Relaxed structures from a DFT study of a free-standing (101) film of 8 cation layers cut from polar orthorhombic (Pca21) HfO2; polar axis c, 1×2 cell, with 3 × (F⁻ added on the positive face and O replaced by F on the negative face) per 73 Å² cell

They can include metastable forms, forms that only their symmetry keeps from distorting, and reference structures, such as a clean host or a free molecule. Many lattices were held, and may come from another functional. Learned potentials proposed many of the starting structures, and made any amorphous part.

A film (6 F, 32 Hf and 61 O atoms), relaxed in r2SCAN+rVV10:
99
Lattice="5.0147 0 0 0 14.5163 0 0 0 30.5" pbc="T T F"
F 0.918 4.207 6.987
F 5.011 8.088 7.83
O 1.813 13.133 8.111
F 4.42 0.925 8.581
O 2.551 5.806 8.826
O 2.075 2.167 8.852
Hf 1.254 4.171 8.867
O 2.229 9.562 8.897
Hf 1.265 11.479 9.038
Hf 1.251 0.308 9.086
Hf 1.427 7.577 9.051
O 4.363 11.195 9.332
O 4.424 3.753 9.52
O 0.359 6.075 9.898
O 0.535 13.309 10.28
Hf 3.544 2.181 10.412
Hf 3.613 9.594 10.524
O 2.744 0.122 10.575
Hf 3.623 5.542 10.703
O 2.781 7.577 10.662
O 0.402 8.675 10.662
O 2.189 3.84 10.757
O 2.218 11.306 10.786
O 0.397 1.404 10.898
Hf 3.78 12.821 11.019
O 4.553 11.186 11.925
O 4.473 4.267 12.157
Hf 1.34 7.627 12.301
Hf 1.354 0.332 12.367
O 2.798 1.929 12.423
O 2.197 5.657 12.438
O 2.735 9.348 12.434
O 4.542 6.822 12.541
Hf 1.32 3.709 12.649
O 2.315 12.894 12.648
Hf 1.365 10.992 12.745
O 4.583 13.903 12.693
O 0.458 1.999 13.538
O 0.477 9.256 13.486
Hf 3.744 5.639 13.983
O 2.317 7.38 14.201
O 2.735 3.645 14.321
Hf 3.67 12.965 14.298
O 2.267 0.155 14.358
Hf 3.677 1.78 14.408
Hf 3.698 9.017 14.352
O 2.757 10.956 14.423
O 0.44 11.975 14.443
O 0.515 4.785 14.464
O 4.623 7.33 15.213
O 4.605 0.114 15.365
Hf 1.41 3.786 15.998
O 2.829 5.473 16.018
Hf 1.364 11.046 16.042
Hf 1.399 7.113 16.069
O 2.282 9.038 16.117
O 4.64 9.985 16.092
O 4.638 2.81 16.211
O 2.737 12.782 16.19
O 2.316 1.806 16.252
Hf 1.356 14.433 16.313
O 0.513 5.464 17.089
O 0.402 12.692 17.105
Hf 3.684 9.171 17.682
Hf 3.718 1.908 17.834
O 0.411 8.078 17.832
Hf 3.74 5.282 17.924
O 2.808 7.177 17.893
O 2.338 10.856 17.924
O 2.329 3.697 17.959
O 0.404 0.822 18.07
Hf 3.696 12.512 18.116
O 2.776 14.416 18.108
O 4.685 10.703 18.768
O 4.659 3.573 18.909
Hf 1.325 7.301 19.373
Hf 1.417 0.009 19.736
O 2.657 1.835 19.686
O 4.663 6.168 19.696
O 2.785 8.981 19.708
O 2.258 12.511 19.849
Hf 1.407 3.44 19.884
O 2.221 5.452 19.862
O 4.746 13.303 19.929
Hf 1.323 10.648 19.952
O 0.544 8.67 20.632
O 0.399 1.665 20.78
Hf 3.675 5.489 21.274
Hf 3.793 9.175 21.43
O 4.957 10.965 21.435
O 2.848 3.604 21.545
Hf 3.641 12.539 21.492
O 2.645 14.484 21.472
F 0.386 4.456 21.6
Hf 3.641 1.718 21.658
O 2.534 10.733 21.733
O 3.379 7.272 22.074
F 4.442 13.266 23.084
F 4.054 1.869 23.513

A film (6 F, 32 Hf and 61 O atoms), relaxed in r2SCAN+rVV10:
99
Lattice="5.0147 0 0 0 14.5163 0 0 0 30.5" pbc="T T F"
F 0.922 4.215 6.987
F 0.002 8.101 7.826
O 1.818 13.147 8.107
F 4.426 0.939 8.578
O 2.557 5.82 8.824
O 2.081 2.181 8.851
Hf 1.26 4.185 8.866
O 2.234 9.576 8.895
Hf 1.433 7.592 9.048
Hf 1.271 11.494 9.035
Hf 1.257 0.321 9.083
O 4.369 11.208 9.328
O 4.43 3.767 9.519
O 0.365 6.089 9.897
O 0.541 13.322 10.276
Hf 3.55 2.194 10.411
Hf 3.62 9.608 10.521
O 2.75 0.136 10.573
Hf 3.629 5.557 10.701
O 2.788 7.591 10.66
O 0.408 8.689 10.661
O 2.195 3.854 10.756
O 2.225 11.32 10.784
O 0.403 1.416 10.896
Hf 3.787 12.835 11.017
O 4.56 11.2 11.921
O 4.48 4.284 12.157
Hf 1.347 7.642 12.299
Hf 1.36 0.347 12.365
O 2.805 1.943 12.421
O 2.204 5.672 12.437
O 2.742 9.362 12.432
O 4.548 6.839 12.541
Hf 1.326 3.724 12.648
O 2.322 12.908 12.646
Hf 1.372 11.006 12.742
O 4.591 13.916 12.69
O 0.465 2.013 13.536
O 0.485 9.271 13.486
Hf 3.751 5.654 13.982
O 2.323 7.394 14.2
O 2.742 3.66 14.319
Hf 3.677 12.979 14.296
O 2.275 0.169 14.355
Hf 3.684 1.795 14.406
Hf 3.705 9.031 14.351
O 2.765 10.97 14.421
O 0.447 11.989 14.441
O 0.523 4.8 14.463
O 4.63 7.345 15.213
O 4.613 0.128 15.362
Hf 1.417 3.802 15.997
O 2.837 5.488 16.017
Hf 1.371 11.06 16.04
Hf 1.407 7.127 16.068
O 2.29 9.052 16.116
O 4.648 10 16.091
O 4.646 2.824 16.209
O 2.744 12.796 16.187
O 2.324 1.821 16.25
Hf 1.363 14.448 16.31
O 0.521 5.479 17.088
O 0.41 12.706 17.102
Hf 3.692 9.186 17.681
Hf 3.726 1.923 17.832
O 0.419 8.093 17.831
Hf 3.748 5.296 17.924
O 2.817 7.192 17.893
O 2.346 10.87 17.922
O 2.338 3.711 17.958
O 0.413 0.837 18.067
Hf 3.704 12.525 18.112
O 2.784 14.43 18.105
O 4.693 10.718 18.767
O 4.668 3.587 18.907
Hf 1.333 7.316 19.373
Hf 1.425 0.024 19.733
O 2.666 1.848 19.685
O 4.673 6.182 19.695
O 2.793 8.996 19.707
O 2.267 12.526 19.846
Hf 1.416 3.454 19.883
O 2.23 5.466 19.86
O 4.753 13.317 19.921
Hf 1.332 10.663 19.951
O 0.553 8.685 20.632
O 0.407 1.679 20.779
Hf 3.683 5.503 21.273
Hf 3.802 9.191 21.429
O 4.966 10.98 21.434
O 2.858 3.617 21.543
Hf 3.653 12.558 21.484
O 2.65 14.498 21.47
F 0.396 4.471 21.598
Hf 3.649 1.73 21.657
O 2.544 10.75 21.732
O 3.387 7.287 22.071
F 4.497 13.32 23.04
F 4.054 1.887 23.513

A film (6 F, 32 Hf and 61 O atoms), relaxed in r2SCAN+rVV10:
99
Lattice="5.0147 0 0 0 14.5163 0 0 0 30.6" pbc="T T F"
F 1.085 4.215 7.005
F 5.014 8.141 7.968
O 1.872 13.119 8.224
F 4.475 0.896 8.639
O 2.119 2.171 8.928
Hf 1.29 4.171 8.903
O 2.575 5.838 8.903
O 2.256 9.56 9.001
Hf 1.292 11.472 9.134
Hf 1.305 0.32 9.166
Hf 1.446 7.583 9.155
O 4.385 11.211 9.446
O 4.434 3.752 9.459
O 0.375 6.072 9.967
O 0.579 13.327 10.389
Hf 3.608 2.24 10.493
Hf 3.63 9.591 10.637
O 2.793 0.144 10.662
O 2.203 3.868 10.799
Hf 3.644 5.54 10.766
O 2.791 7.573 10.778
O 0.418 8.672 10.792
O 2.232 11.289 10.883
O 0.439 1.421 10.959
Hf 3.804 12.826 11.08
O 4.5 4.106 12.045
O 4.559 11.194 12.027
Hf 1.371 0.323 12.413
Hf 1.351 7.613 12.417
O 2.794 1.95 12.496
O 2.233 5.641 12.548
O 2.749 9.335 12.55
O 4.58 6.729 12.63
Hf 1.324 3.689 12.686
O 2.329 12.88 12.717
Hf 1.373 10.978 12.833
O 4.595 13.913 12.763
O 0.469 1.988 13.607
O 0.468 9.244 13.591
Hf 3.706 5.665 14.12
O 2.31 7.393 14.336
Hf 3.682 12.961 14.346
O 2.273 0.155 14.403
O 2.75 3.675 14.4
Hf 3.679 1.797 14.451
O 0.463 4.724 14.478
Hf 3.699 9.026 14.49
O 2.759 10.947 14.52
O 0.446 11.972 14.523
O 4.633 7.327 15.333
O 4.591 0.123 15.424
Hf 1.386 3.803 16.04
O 2.791 5.504 16.138
Hf 1.365 11.04 16.13
O 4.651 9.981 16.227
O 2.733 12.799 16.228
O 2.295 1.819 16.284
O 4.633 2.797 16.275
Hf 1.383 7.153 16.256
O 2.308 9.043 16.265
Hf 1.356 14.448 16.322
O 0.474 5.44 17.135
O 0.405 12.721 17.153
Hf 3.687 1.924 17.866
Hf 3.692 9.178 17.863
O 2.321 3.66 18.013
Hf 3.732 5.29 18.032
O 0.444 8.094 18.048
O 2.319 10.912 17.995
O 0.401 0.846 18.128
O 2.824 7.186 18.074
Hf 3.684 12.542 18.111
O 2.762 14.451 18.131
O 4.643 10.791 18.862
O 4.638 3.548 18.993
Hf 1.377 0.064 19.73
Hf 1.435 7.359 19.662
O 2.66 1.808 19.78
O 4.757 6.133 19.811
O 2.701 9.116 19.797
Hf 1.396 3.444 19.935
O 2.264 5.372 19.85
O 2.214 12.578 19.869
O 4.701 13.387 19.941
Hf 1.26 10.642 20.03
O 0.414 8.768 20.75
O 0.419 1.641 20.863
Hf 3.639 5.488 21.301
Hf 3.524 12.576 21.389
O 2.818 3.602 21.633
O 4.93 11.157 21.56
Hf 3.657 1.763 21.718
F 0.358 4.402 21.677
O 2.901 7.271 21.67
Hf 3.757 9.27 21.738
O 2.739 14.459 21.701
O 2.47 10.863 21.776
F 4.121 1.738 23.577
F 4.111 8.988 23.595
